Relaxed structures: MnSi on amorphous Al2O3

The learned potential PET-MAD made the oxide and the electrode by melting and quenching. DFT then relaxed the atoms toward forces of 0.1 eV/Å.

A periodic stack of oxide and electrode (Al58Mn47O87Si46), relaxed in r2SCAN:
238
Lattice="10.5 0 0 0 10.5 0 0 0 27.6559" pbc="T T T"
O 9.121 2.07 0.114
O 1.074 6.329 0.208
Al 1.868 2.697 0.383
O 9.294 5.457 0.441
O 6.691 6.406 0.411
O 9.105 7.984 0.386
Al 8.681 9.821 0.439
O 4.553 9.85 0.578
O 3.607 2.196 0.67
Al 4.951 0.994 0.765
O 2.01 9.111 0.994
O 0.448 3.635 1.058
Al 5.36 5.47 1.077
O 3.744 6.083 1.342
Al 7.717 7.464 1.336
O 1.17 1.163 1.387
O 7.224 9.084 1.533
Al 0.232 5.314 1.58
Al 9.441 2.039 1.859
O 8.828 0.338 1.973
O 6.047 1.064 2.16
O 8.063 3.178 2.439
O 6.064 4.879 2.543
Al 2.281 9.283 2.688
O 1.399 5.988 2.789
Al 7.223 10.302 2.789
Al 3.077 6.288 2.924
O 7.72 6.795 3.001
Al 7.953 4.895 3.062
Al 1.226 1.046 3.16
Al 6.702 2.317 3.191
O 9.703 5.22 3.21
O 2.945 0.29 3.38
O 10.424 2.236 3.378
O 0.678 9.798 3.442
O 3.042 7.939 3.61
O 3.666 5.057 4.009
O 6.451 9.163 4.149
O 7.495 1.052 4.19
O 5.41 2.955 4.196
Al 5.472 4.755 4.225
Al 0.422 5.931 4.265
Al 6.969 7.475 4.435
O 7.376 4.556 4.72
O 1.663 1.748 5.029
Al 0.301 2.87 4.988
O 5.664 6.407 5.035
Al 2.892 0.536 5.148
O 0.706 7.49 5.095
Al 0.368 9.268 5.084
O 1.104 4.515 5.196
Al 2.727 8.023 5.417
Al 2.877 4.75 5.615
Al 5.642 9.88 5.602
O 4.545 0.808 5.73
Al 8.076 1.21 5.835
O 2.012 9.606 5.779
Al 5.183 2.489 5.892
O 9.287 2.637 5.893
O 9.523 10.062 5.904
O 7.871 7.626 5.971
O 4.462 8.615 6.023
Al 7.973 3.873 6.249
O 3.141 6.457 6.175
O 4.106 3.77 6.317
O 6.854 2.484 6.48
Al 4.834 6.952 6.511
O 7.063 10.32 6.599
Al 8.338 9.131 6.79
O 8.236 5.147 7.343
Al 7.637 6.707 7.586
O 5.869 6.942 7.924
O 8.38 8.252 8.328
Si 1.179 3.783 8.734
Si 2.13 5.952 8.861
Si 1.905 8.311 9.443
Si 5.522 7.732 9.71
Si 7.606 2.159 9.942
Si 4.826 2.729 10.044
Si 7.841 8.688 9.999
Si 3.967 5.094 10.056
Si 9.633 1.006 10.21
Si 2.132 10.455 10.389
Si 2.366 2.796 10.531
Mn 10.453 9.363 10.587
Si 8.189 4.407 10.706
Mn 3.841 8.945 10.682
Si 0.053 3.456 10.773
Si 0.142 7.007 10.762
Si 7.233 6.582 10.865
Mn 1.625 5.193 11.001
Si 5.652 10.305 10.985
Mn 3.759 1.167 11.418
Si 2.804 7.124 11.544
Mn 7.903 10.421 11.462
Mn 5.026 6.374 11.645
Mn 0.903 1.392 11.678
Si 5.988 4.323 11.709
Mn 6.199 1.999 11.862
Mn 8.825 7.842 12.042
Mn 8.92 2.495 12.051
Mn 3.774 3.817 12.072
Mn 1.419 8.936 12.112
Mn 9.742 5.218 12.245
Mn 6.237 8.424 12.37
Si 9.889 0.021 12.759
Mn 1.09 3.827 12.948
Mn 7.499 5.655 12.939
Mn 0.881 6.665 12.928
Si 3.763 9.413 12.945
Mn 2.872 5.605 13.228
Si 6.366 0.167 13.331
Si 2.553 1.914 13.267
Si 6.981 3.357 13.706
Mn 8.286 9.223 13.727
Mn 4.828 2.351 13.815
Si 4.664 7.247 13.796
Mn 0.16 1.92 13.908
Mn 5.119 4.907 13.894
Mn 1.61 10.378 13.89
Mn 8.281 1.427 14.051
Si 0.101 8.502 14.127
Mn 9.246 3.964 14.19
Mn 9.311 6.571 14.382
Si 7.081 7.454 14.406
Mn 2.501 7.984 14.515
Mn 2.948 3.709 14.613
Mn 5.464 9.222 14.867
Mn 1.087 5.931 15.04
Si 3.563 0.178 15.079
Mn 7.277 5.199 15.198
Mn 0.674 3.773 15.333
Mn 5.846 1.386 15.395
Mn 10.016 10.324 15.397
Si 3.508 5.83 15.451
Si 7.581 10.284 15.659
Mn 1.557 1.669 15.814
Mn 5.17 4.009 15.913
Si 9.569 2.053 16.022
Mn 7.46 2.987 16.018
Mn 5.647 6.715 16.142
Si 3.952 8.483 16.334
Si 3.845 2.208 16.445
Mn 0.25 7.787 16.392
Mn 9.295 4.721 16.507
Mn 1.795 9.61 16.469
Si 8.206 6.821 16.645
Mn 2.583 4.142 16.876
Mn 2.578 6.984 17.14
Si 6.247 8.823 17.109
Mn 4.521 0.048 17.207
Si 0.781 5.528 17.373
Si 9.085 9.464 17.417
Si 6.79 4.822 17.496
Mn 0.136 0.881 17.745
Si 6.497 1.356 17.713
Si 0.465 3.194 17.719
Si 4.385 5.421 17.683
Mn 8.446 2.91 17.986
Si 2.485 0.909 18.069
Mn 9.905 7.331 18.142
Si 3.188 8.986 18.515
Si 0.811 9.154 18.577
Si 8.568 0.734 18.92
Si 1.235 2.101 19.748
Al 7.04 4.777 19.944
O 8.501 3.798 20.092
Si 10.471 0.182 20.189
O 2.542 5.525 20.238
O 10.07 6.828 20.163
O 5.464 4.079 20.648
O 7.217 6.291 20.788
O 6.671 1.373 20.933
Al 1.101 6.235 20.896
Al 3.931 4.985 21.104
O 7.601 8.667 21.068
Al 9.821 3.508 21.227
Al 8.705 7.271 21.21
Al 7.104 10.301 21.611
Al 5.936 2.72 21.728
Al 6.102 7.647 21.708
O 0.456 4.772 21.837
O 4.517 6.585 21.811
O 5.477 9.403 22.07
O 1.648 7.347 22.196
O 3.228 3.987 22.48
O 9.317 2.793 22.668
O 4.844 1.739 22.788
O 9.385 7.128 22.884
O 7.993 0.22 23.001
Al 3.193 6.851 23.111
O 6.236 3.755 23.245
Al 1.587 4.409 23.176
O 6.79 7.039 23.221
Al 4.641 10.409 23.23
O 2.97 0.473 23.643
Al 3.29 2.381 23.611
Al 8.699 1.598 23.7
Al 6.121 5.466 23.801
Al 0.475 7.207 23.754
O 1.618 2.857 23.996
O 1.793 5.923 24.084
O 3.518 8.4 24.076
O 4.516 6.029 24.347
O 0.689 8.951 24.344
Al 5.843 2.12 24.43
Al 8.265 7.19 24.359
O 5.648 0.258 24.649
Al 2.293 9.637 24.562
O 10.036 0.984 24.732
O 7.517 2.087 24.986
O 8.294 8.908 24.978
O 4.293 2.76 25.095
O 7.286 5.801 25.165
Al 9.837 9.781 25.232
Al 0.542 2.357 25.306
O 9.885 6.888 25.346
Al 4.514 7.478 25.314
Al 6.773 9.706 25.564
O 10.285 3.795 25.81
O 5.811 8.338 25.92
O 2.443 9.832 26.291
O 1.442 1.677 26.645
Al 6.889 5.22 26.726
O 3.432 7.287 26.711
Al 7.532 1.96 26.815
O 7.579 0.096 26.885
Al 4.3 3.148 26.866
O 7.7 3.775 27.004
O 10.201 9.947 26.991
O 2.705 4.129 27.144
Al 10.036 6.798 27.086
O 5.753 1.977 27.155
O 5.217 4.68 27.164
Al 9.463 3.788 27.305
Al 2.701 5.847 27.444
Al 1.263 0.075 27.535
Al 3.363 8.918 27.487

A periodic stack of oxide and electrode (Al58Mn47O87Si46), relaxed in r2SCAN:
238
Lattice="10.5 0 0 0 10.5 0 0 0 27.6599" pbc="T T T"
O 9.731 0.82 0.113
O 2.409 1.879 0.27
O 7.063 2.428 0.325
O 6.834 7.528 0.522
O 2.142 9.907 0.564
Al 2.146 8.011 0.695
Al 0.247 9.976 0.845
Al 8.118 1.089 0.866
O 4.064 8.066 0.964
O 0.293 3.221 1.072
O 5.083 3.676 1.088
Al 6.919 4.143 1.127
Al 1.415 4.716 1.3
O 2.202 6.408 1.54
O 0.502 8.329 1.627
Al 2.336 0.88 1.674
O 10.348 5.386 1.999
Al 9.689 3.763 2.321
O 6.612 5.572 2.33
Al 7.164 7.227 2.257
O 0.768 0.49 2.42
O 8.467 0.664 2.506
Al 4.129 3.354 2.525
O 7.96 3.623 2.468
Al 10.449 7.012 2.648
O 2.621 4.273 2.693
Al 4.454 8.233 2.661
O 3.641 1.601 2.767
O 6.164 8.497 3.04
O 8.732 7.361 3.094
Al 2.619 5.983 3.187
Al 9.883 0.997 3.429
O 4.091 6.783 3.637
O 3.651 9.502 3.589
O 10.067 2.763 3.757
O 5.183 3.726 3.93
Al 7.026 4.53 3.884
O 1.172 6.643 3.929
Al 4.191 0.628 4.125
O 8.873 5.129 4.569
O 5.92 0.486 4.735
Al 6.339 9.235 4.692
O 6.692 6.159 4.872
Al 8.394 6.844 4.87
O 9.727 0.28 5.089
Al 9.238 3.541 5.141
O 7.493 3.091 5.155
Al 5.032 6.615 5.234
O 7.808 8.652 5.358
O 2.747 2.939 5.511
Al 4.303 3.767 5.516
O 5.008 8.381 5.548
Al 3.339 9.048 5.466
O 3.323 0.317 5.654
Al 1.022 6.759 5.719
O 9.896 7.497 5.703
Al 6.589 1.784 5.933
Al 9.408 9.171 5.87
O 4.208 5.372 6.031
O 2.146 8.03 6.034
O 0.999 5.159 6.312
O 10.204 2.748 6.413
O 5.006 2.388 6.484
Al 1.379 3.532 6.548
Al 9.572 1.136 6.759
Al 3.324 1.626 6.862
O 7.808 1.226 7.145
O 9.867 9.974 7.381
O 2.104 2.509 7.787
Si 5.076 7.647 8.822
Si 4.903 9.945 8.836
Si 2.461 10.281 8.975
Si 7.849 1.096 9.096
Si 9.869 9.812 9.125
Si 1.208 8.272 9.399
Si 5.629 3.015 9.481
Mn 1.488 2.091 9.55
Si 3.176 6.03 9.624
Si 6.689 5.031 9.738
Si 7.348 7.317 9.733
Mn 9.624 7.653 10.129
Mn 5.902 0.979 10.278
Si 10.172 3.497 10.316
Mn 3.256 8.273 10.279
Mn 9.868 1.176 10.437
Mn 1.961 4.034 10.361
Mn 7.919 9.546 10.389
Mn 7.89 3.091 10.469
Si 0.719 5.983 10.456
Si 3.576 2.258 10.673
Mn 4.489 4.536 10.761
Mn 5.821 8.849 10.943
Si 3.987 10.364 11.085
Si 8.963 5.489 11.236
Mn 1.565 10.312 11.196
Si 4.959 6.785 11.53
Si 7.86 0.999 11.684
Si 9.774 9.461 11.712
Mn 1.142 7.931 11.812
Si 1.009 2.237 11.951
Si 6.006 2.829 11.984
Mn 2.697 6.135 11.981
Mn 6.785 5.129 12.056
Mn 7.649 7.337 12.129
Mn 0.493 4.627 12.386
Mn 8.615 3.211 12.601
Mn 2.983 3.479 12.568
Mn 3.555 8.578 12.63
Mn 5.531 0.397 12.74
Mn 2.833 0.97 12.822
Si 4.725 4.815 13.037
Mn 7.831 9.705 13.119
Mn 10.368 0.647 13.292
Si 5.794 8.504 13.259
Si 1.615 9.58 13.49
Mn 8.709 5.42 13.57
Si 9.566 7.734 13.679
Mn 1.376 7.233 13.929
Mn 5.097 2.15 14.022
Si 0.007 3.111 14.014
Si 2.19 5.009 14.047
Si 7.707 1.476 14.115
Mn 3.915 6.791 14.146
Mn 6.724 3.9 14.179
Si 3.989 10.183 14.434
Mn 6.07 6.165 14.496
Si 2.756 2.529 14.635
Mn 7.415 7.888 14.774
Mn 10.495 5.471 14.864
Mn 4.241 4.27 15.182
Mn 8.821 9.944 15.16
Mn 6.121 0.066 15.322
Mn 0.299 9.161 15.317
Mn 1.999 0.512 15.373
Mn 8.684 3.384 15.446
Mn 2.777 8.362 15.387
Si 10.31 1.215 15.561
Si 5.222 8.483 15.737
Si 8.149 5.609 15.762
Si 6.5 2.416 16.083
Si 4.296 1.293 16.228
Mn 1.033 3.106 16.159
Mn 2.256 5.716 16.246
Mn 0.738 7.284 16.412
Mn 9.035 7.635 16.361
Mn 4.459 6.548 16.474
Mn 8.309 0.963 16.627
Mn 6.268 4.643 16.596
Si 7.265 9.355 16.896
Mn 10.219 5.017 17.049
Si 6.697 6.934 17.222
Si 1.586 9.612 17.255
Si 2.343 1.539 17.513
Si 9.717 2.593 17.507
Si 4.18 4.564 17.543
Si 9.659 9.565 17.589
Si 2.877 7.635 17.761
Si 8.12 4.295 17.897
Si 1.908 4.19 17.979
Si 9.412 6.592 18.468
Mn 7.996 8.253 18.731
Si 1.187 6.266 18.789
Al 2.777 1.198 19.953
O 4.423 1.846 20.532
O 7.746 8.609 20.514
O 7.455 1.098 20.673
O 2.1 10.326 20.703
O 2.082 2.636 20.894
O 9.889 0.884 21.039
O 9.697 3.704 21.056
O 5.132 9.877 21.148
Al 8.768 2.242 21.202
Al 8.539 10.107 21.194
Al 5.777 0.936 21.277
Al 7.347 7.217 21.548
Al 3.684 3.026 21.577
O 4.103 4.715 21.556
Al 0.674 10.318 21.611
Al 0.786 3.501 21.718
O 5.539 7.224 21.659
O 7.217 5.356 21.927
O 10.002 9.009 21.85
Al 5.459 5.56 22.167
Al 4.702 8.692 22.242
O 1.607 4.814 22.572
O 5.913 1.587 22.925
O 8.232 2.642 22.888
O 8.113 10.242 22.928
Al 8.228 4.408 23.106
O 7.969 7.571 23.153
O 3.206 8.716 23.277
O 0.986 0.088 23.385
O 0.536 2.774 23.379
O 3.708 2.999 23.368
Al 3.232 4.761 23.368
Al 9.238 8.837 23.488
Al 7.62 1.2 23.84
O 4.857 5.502 23.843
O 5.571 8.916 23.806
O 9.623 5.099 23.945
Al 1.704 9.151 24.096
Al 0.713 4.375 24.203
Al 0.343 1.407 24.417
Al 4.954 2.061 24.368
O 0.259 8.176 24.382
Al 6.947 8.129 24.507
O 7.373 4.523 24.741
Al 4.145 9.447 24.78
O 2.263 5.106 24.86
O 3.969 0.729 24.983
O 9.22 0.957 24.97
O 8.307 8.983 25.205
O 6.508 1.156 25.256
Al 5.726 5.114 25.37
O 2.522 9.457 25.633
Al 8.952 4.745 25.674
O 6.574 6.844 25.694
O 1.38 1.55 25.822
O 5.106 3.405 25.78
O 10.42 3.762 25.908
Al 0.136 7.675 26.082
O 9.375 6.457 26.332
O 5.184 9.038 26.266
Al 8.974 10.28 26.337
Al 2.7 5.68 26.446
Al 2.823 0.64 26.51
Al 5.992 0.094 26.564
O 4.431 6.072 26.598
O 1.701 7.152 26.793
Al 7.773 6.653 26.989
O 10.218 9.114 26.963
Al 1.029 2.837 27.1
O 7.641 4.94 27.345
Al 5.191 7.571 27.259
O 4.709 0.96 27.41
Al 5.361 2.586 27.353
O 2.075 4.375 27.39
O 7.48 10.316 27.43

A periodic stack of oxide and electrode (Al58Mn47O87Si46), relaxed in r2SCAN:
238
Lattice="10.5 0 0 0 10.5 0 0 0 28.2735" pbc="T T T"
O 8.76 8.445 0.149
O 0.655 0.024 0.352
O 6.442 0.03 0.473
O 8.666 1.788 0.566
O 6.185 7.421 0.6
Al 7.078 8.892 0.841
Al 6.953 5.876 0.857
Al 9.87 7.233 0.896
Al 10.183 1.152 1.171
Al 3.928 6.032 1.442
Al 2.757 1.505 1.554
O 5.476 5.046 1.598
Al 2.388 8.753 1.605
O 8.514 6.39 1.742
Al 7.53 0.906 1.862
O 0.892 7.656 1.872
O 1.066 1.908 2.174
O 3.71 2.802 2.272
O 3.682 7.665 2.339
O 2.84 10.367 2.342
O 6.511 2.174 2.429
O 2.638 5.254 2.466
O 7.343 9.601 2.502
Al 5.449 3.489 2.614
O 9.299 0.756 2.688
Al 1.442 6.407 3.133
Al 8.687 5.957 3.42
Al 2.964 3.777 3.578
O 10.445 5.544 3.55
Al 0.099 1.34 3.687
O 7.607 4.658 3.846
Al 2.774 0.224 4.094
O 4.64 4.202 4.088
Al 7.31 8.934 4.116
O 8.559 7.595 4.193
Al 4.027 7.828 4.171
O 2.143 7.422 4.417
O 5.871 7.92 4.359
O 1.05 0.013 4.48
O 3.041 1.88 4.645
O 10.204 2.687 4.676
O 3.852 9.566 4.84
O 1.917 4.471 4.851
Al 0.115 4.394 4.987
O 7.375 10.147 5.527
Al 7.683 4.365 5.577
O 4.232 6.63 5.611
O 5.752 2.168 5.661
Al 4.707 4.916 5.67
O 9.197 5.411 5.764
Al 9.055 7.19 5.86
Al 4.103 2.163 6.035
Al 5.916 7.197 6.058
O 0.016 8.118 6.091
Al 0.603 9.826 6.119
Al 7.118 1.338 6.24
O 6.316 5.33 6.216
Al 1.723 7.453 6.17
O 8.201 2.778 6.325
O 10.106 0.607 6.609
Al 9.946 2.324 6.579
O 7.554 7.663 6.592
O 3.711 3.807 6.666
Al 2.047 4.466 6.748
O 2.195 9.105 6.741
Al 3.895 9.626 6.658
O 0.467 3.743 6.752
O 5.353 8.722 7.054
O 3.846 0.834 7.244
O 1.88 6.104 7.159
Al 7.109 9.316 7.239
O 6.952 0.573 7.877
Si 3.65 1.3 8.993
Si 8.509 8.86 9.211
Si 9.921 1.739 9.301
Si 1.64 2.652 9.302
Si 7.09 0.865 9.615
Si 0.385 8.929 9.636
Si 7.072 4.298 9.977
Si 7.537 6.619 10.177
Si 2.696 9.812 10.21
Si 0.938 6.432 10.441
Mn 5.323 2.361 10.493
Si 3.846 4.32 10.485
Si 5.134 7.143 10.478
Mn 9.051 0.066 10.666
Mn 8.366 2.594 10.743
Si 9.903 4.284 10.653
Mn 6.861 9.044 10.891
Si 5.163 0.132 11.021
Mn 1.655 4.305 10.989
Mn 9.461 7.73 11.157
Mn 0.675 1.788 11.297
Si 3.02 2.126 11.355
Mn 5.587 5.191 11.52
Mn 4.056 8.654 11.671
Mn 1.673 8.127 11.811
Si 0.379 10.031 11.852
Mn 8.225 5.236 12.021
Mn 2.929 6.232 12.039
Mn 6.785 7.446 12.323
Mn 2.574 0.082 12.431
Si 6.678 3.253 12.364
Mn 7.13 0.814 12.525
Mn 0.138 6.033 12.594
Si 8.474 9.357 12.638
Si 9.297 1.501 12.678
Mn 10.427 3.463 12.737
Mn 4.719 1.588 12.922
Si 4.231 4.17 13.135
Mn 5.127 9.845 13.249
Si 4.799 7.08 13.309
Si 1.837 4.614 13.459
Mn 2.245 2.351 13.576
Mn 8.536 7.062 13.566
Mn 0.013 8.487 13.553
Mn 6.315 5.202 13.943
Si 1.66 6.934 14.031
Si 9.271 4.806 14.134
Si 0.989 0.259 14.197
Mn 3.06 8.682 14.184
Mn 8.059 2.839 14.266
Mn 7.03 9.132 14.461
Mn 9.027 0.264 14.576
Si 3.477 0.492 14.607
Mn 5.424 2.727 14.557
Mn 3.526 5.777 14.719
Mn 0.088 2.502 14.825
Si 6.681 0.851 14.916
Mn 10.215 6.585 15.349
Mn 7.75 6.282 15.386
Si 4.978 8.921 15.498
Mn 3.672 3.382 15.614
Si 8.968 8.546 15.577
Mn 0.831 8.749 15.641
Mn 2.047 1.911 15.862
Si 6.987 4.048 15.877
Si 5.44 6.109 16.192
Si 8.866 1.968 16.282
Si 1.112 4.283 16.342
Si 2.779 7.573 16.345
Mn 0.172 0.216 16.404
Mn 9.288 4.386 16.375
Mn 6.882 7.856 16.717
Mn 3.204 5.32 16.813
Mn 3.086 9.896 16.783
Si 4.283 1.482 16.886
Mn 8.061 10.411 16.896
Mn 0.741 6.586 17.121
Mn 5.844 10.304 17.194
Mn 0.237 2.454 17.628
Si 8.905 6.561 17.583
Si 4.997 4.035 17.655
Mn 9.46 8.874 17.833
Si 2.593 3.236 17.948
Mn 7.081 5.133 17.862
Si 1.26 8.873 17.943
Si 4.586 8.5 17.955
Si 1.895 0.91 18.062
Si 6.851 1.541 18.142
Si 9.623 0.683 18.542
Si 8.826 3.47 18.453
Si 7.211 9.039 18.759
Si 6.051 6.921 18.851
Mn 6.713 3.459 19.211
O 9.248 0.756 20.214
Al 8.5 9.638 20.899
Al 8.1 1.953 21.042
O 6.679 3.054 21.139
O 10.218 9.098 21.366
O 2.623 9.793 21.643
O 7.397 0.366 21.723
O 4.732 1.077 21.659
O 3.141 6.501 21.66
O 1.239 1.474 21.836
O 6.864 5.673 21.783
O 5.235 8.582 21.831
O 3.566 3.406 21.918
O 9.736 5.944 21.896
Al 5.202 2.783 22.042
O 9.192 3.128 21.967
Al 3.426 8.188 22.043
Al 0.93 10.167 22.026
Al 3.021 1.168 22.097
Al 8.35 4.848 22.131
O 8.037 8.242 22.063
Al 6.516 7.312 22.192
Al 5.794 10.264 22.246
Al 9.728 7.639 22.267
Al 2.908 4.981 22.502
Al 0.379 2.862 22.644
O 1.173 4.478 22.927
O 0.773 9.979 23.749
O 5.501 2.688 23.79
Al 10.421 5.584 23.784
O 0.229 7.362 23.753
O 3.115 8.057 23.788
O 3.072 1.153 23.878
O 8.575 5.158 23.923
O 6.135 7.139 23.958
O 5.567 10.311 23.979
O 3.874 5.266 24.087
O 0.409 2.296 24.311
Al 4.36 6.982 24.497
Al 4.668 1.29 24.735
Al 1.543 0.762 24.767
Al 1.409 8.433 24.758
Al 4.931 4.007 24.887
Al 7.285 6.01 24.869
O 0.256 5.069 25.536
Al 5.812 9.405 25.533
O 6.123 4.991 25.582
O 2.187 9.819 25.736
O 4.035 2.768 25.774
Al 0.428 3.179 25.905
O 2.121 7.071 25.98
O 4.718 7.978 25.991
O 7.422 9.189 26.03
O 8.443 6.643 26.101
O 5.028 0.339 26.263
O 10.492 8.788 26.314
O 1.395 1.632 26.39
Al 8.804 8.366 26.585
O 9.353 3.396 26.715
Al 9.268 5.236 26.883
Al 2.825 2.515 26.977
Al 1.538 5.699 26.968
O 1.815 3.949 27.091
Al 3.372 7.699 27.091
Al 1.231 9.743 27.204
O 6.34 2.524 27.509
Al 5.422 1.122 27.78
Al 7.939 3.018 27.771
O 0.014 6.091 27.939
O 7.885 4.802 28.081
O 3.208 6.232 28.106
O 2.59 8.874 28.149
O 3.592 1.544 28.259

A periodic stack of oxide and electrode (Al58Mn47O87Si46), relaxed in r2SCAN:
238
Lattice="10.5 0 0 0 10.5 0 0 0 27.9587" pbc="T T T"
O 7.619 2.977 0.098
O 8.572 5.579 0.078
O 7.907 0.227 0.285
Al 4.519 4.987 0.434
Al 7.319 6.805 0.634
O 4.952 3.216 0.671
O 5.559 6.321 0.748
O 2.802 5.163 0.928
O 4.176 0.544 1.077
O 3.41 8.301 1.092
Al 1.792 7.328 1.204
O 0.308 6.129 1.304
Al 2.545 9.954 1.268
Al 0.408 1.89 1.373
Al 6.551 3.03 1.539
O 6.708 8.343 1.565
O 1.263 3.311 1.823
Al 4.985 7.863 1.88
O 1.115 8.887 1.903
Al 8.16 0.502 1.984
O 1.762 0.897 2.011
O 6.603 1.363 2.323
O 8.025 6.452 2.333
O 9.501 1.619 2.412
Al 1.784 4.897 2.494
Al 5.024 0.584 2.618
O 8.895 9.527 2.567
O 6.468 4.235 2.744
Al 9.722 6.025 2.719
O 2.233 6.627 2.86
Al 7.859 8.163 2.923
Al 2.379 2.282 3.09
O 4.972 9.393 3.073
Al 0.048 9.003 3.319
O 4.888 6.811 3.409
O 3.006 3.95 3.468
O 3.95 1.485 3.681
O 0.244 4.958 3.688
Al 6.14 5.565 3.812
O 9.608 7.499 3.79
Al 9.995 1.316 4.117
O 1.079 2.1 4.308
Al 3.012 7.064 4.375
O 7.135 8.192 4.568
O 0.005 10.195 4.569
Al 5.487 8.921 4.717
O 8.399 1.022 4.815
O 1.575 8.222 4.915
O 7.549 5.634 5.046
Al 3.594 4.281 5.112
O 5.262 4.804 5.228
Al 0.705 5.01 5.422
O 2.459 5.637 5.406
Al 8.568 7.12 5.364
O 3.999 8.246 5.441
O 5.588 0.033 5.451
Al 4.337 1.433 5.486
O 5.918 2.417 5.818
Al 6.815 4.004 5.823
Al 7.026 1.054 5.977
Al 1.592 1.973 6.031
O 3.228 2.815 5.976
Al 2.638 9.233 6.034
O 2.806 0.451 6.05
O 10.165 6.268 6.085
Al 9.299 10.396 6.181
Al 0.405 7.838 6.254
O 9.312 8.574 6.269
O 0.658 3.592 6.443
O 0.005 1.221 6.624
O 8.236 3.401 6.578
O 7.954 0.325 7.214
Al 9.714 2.783 7.226
O 1.59 8.55 7.373
Si 1.69 8.589 9.12
Si 5.098 2.54 9.61
Si 10.03 2.767 9.632
Si 3.855 9.096 9.661
Si 0.427 0.572 10.347
Si 4.754 4.764 10.358
Si 6.974 1.406 10.509
Si 5.832 8.189 10.571
Mn 0.062 8.781 10.613
Si 0.673 4.551 10.682
Si 8.226 8.012 10.735
Si 1.643 6.679 10.809
Si 8.582 4.373 11.099
Mn 6.857 6.05 11.152
Mn 4.022 6.918 11.182
Si 3.343 2.36 11.259
Si 8.823 10.309 11.274
Mn 9.746 6.397 11.455
Si 4.526 0.116 11.634
Mn 1.091 2.378 11.557
Mn 8.988 2.165 11.657
Mn 6.344 3.488 11.699
Si 2.529 9.118 11.766
Mn 6.636 9.879 11.882
Mn 2.715 4.596 12.021
Si 4.976 5.339 12.636
Si 0.541 7.92 12.645
Mn 0.42 10.359 12.626
Mn 6.468 7.313 12.715
Si 6.761 1.585 12.819
Mn 10.397 4.234 12.864
Mn 2.757 0.733 12.99
Mn 2.757 6.92 13.019
Mn 8.786 8.505 13.029
Mn 4.732 2.865 13.132
Si 8.556 5.808 13.296
Mn 4.479 8.759 13.409
Si 0.017 1.969 13.54
Mn 8.562 0.421 13.609
Mn 2.06 3.067 13.656
Si 8.383 3.364 13.736
Mn 5.2 0.575 14.087
Mn 1.938 9.023 14.072
Si 6.821 9.296 14.053
Mn 6.646 4.864 14.223
Si 1.726 5.302 14.406
Mn 10.378 6.731 14.446
Mn 3.963 4.646 14.58
Si 5.242 6.786 14.674
Si 10.153 9.438 14.726
Mn 7.702 7.274 14.869
Si 3.459 1.887 14.989
Mn 1.254 0.792 15.19
Mn 10.321 4.009 15.165
Si 5.654 3.033 15.378
Mn 3.082 7.329 15.356
Si 3.535 9.831 15.409
Mn 9.355 1.199 15.48
Si 7.039 0.953 15.592
Mn 5.632 8.822 15.949
Mn 8.657 5.546 15.979
Si 1.811 3.238 16.067
Mn 8.205 3.151 16.149
Mn 8.122 9.488 16.081
Mn 1.378 8.793 16.254
Mn 9.573 7.783 16.402
Mn 4.883 0.891 16.48
Mn 5.788 5.187 16.517
Mn 0.834 6.183 16.627
Si 3.113 5.342 16.656
Mn 2.455 0.85 17.036
Mn 3.908 3.258 17.016
Mn 4.979 6.977 17.085
Mn 0.132 2.211 17.186
Si 7.32 7.234 17.231
Mn 10.308 10.17 17.172
Si 10.117 4.371 17.546
Mn 6.414 2.317 17.589
Si 2.758 7.413 17.796
Si 6.418 10.203 17.783
Si 8.562 1.427 17.893
Si 7.59 4.58 17.94
Mn 4.017 9.535 17.89
Si 0.393 7.802 18.331
Mn 9.15 6.293 18.391
Si 8.571 9.076 18.435
Si 1.996 2.576 18.61
Si 1.858 9.697 18.577
Si 4.37 1.537 18.667
Si 5.358 4.117 18.685
Mn 0.222 0.784 18.922
Si 3.111 4.699 19.052
Si 4.334 10.137 20.073
O 9.222 5.891 20.32
O 10.435 0.565 20.909
O 2.894 0.153 21.19
Al 10.095 7.185 21.174
Al 1.203 9.945 21.325
Al 8.842 4.603 21.415
O 1.108 8.175 21.445
O 7.646 1.621 21.502
O 9.998 3.263 21.672
O 7.144 4.297 21.733
Al 9.317 1.563 21.768
Al 3.416 1.683 21.948
O 4.778 2.83 21.927
O 8.933 8.12 22.044
O 0.709 5.833 22.066
Al 6.515 2.696 22.17
O 2.395 3.129 22.334
O 6.116 7.16 22.266
Al 0.919 4.072 22.424
Al 1.931 7.064 22.679
O 3.248 5.77 22.849
Al 3.935 4.122 22.909
O 3.403 8.198 22.886
Al 7.433 8.285 22.874
O 8.837 5.428 23.021
Al 7.045 5.717 22.974
O 1.354 10.245 23.161
Al 4.635 6.914 23.263
O 3.847 0.821 23.532
O 9.296 0.982 23.511
O 5.507 5.009 23.545
O 6.88 9.749 23.532
Al 3.029 9.75 23.585
O 6.43 2.03 23.939
Al 7.601 0.663 24.119
O 0.529 4.333 24.128
Al 10.112 5.93 24.171
Al 0.244 0.436 24.326
O 7.506 7.091 24.265
O 0.925 7.257 24.306
Al 4.781 1.849 24.637
O 4.065 3.447 24.608
O 4.898 6.822 25.089
O 0.858 1.843 25.272
Al 4.914 4.956 25.324
O 2.923 9.157 25.269
Al 0.088 3.456 25.56
Al 6.594 7.008 25.725
Al 1.308 8.341 25.738
O 9.468 5.684 25.795
O 0.4 9.905 25.757
O 7.827 0.434 25.884
O 8.925 3.035 25.99
O 6.556 5.153 26.15
O 4.506 1.143 26.253
Al 3.934 9.883 26.532
Al 1.2 0.892 26.763
Al 8.079 4.434 26.764
O 3.853 4.762 26.757
O 5.478 9.251 26.8
O 0.723 4.4 26.972
O 7.524 7.827 27.038
Al 7.148 9.629 27.044
Al 8.5 1.616 27.141
O 1.093 7.347 27.237
Al 10.307 5.968 27.411
O 2.43 2.351 27.463
Al 2.325 4.114 27.496
O 2.383 10.235 27.461
O 10.301 1.426 27.752
Al 4.074 1.851 27.843
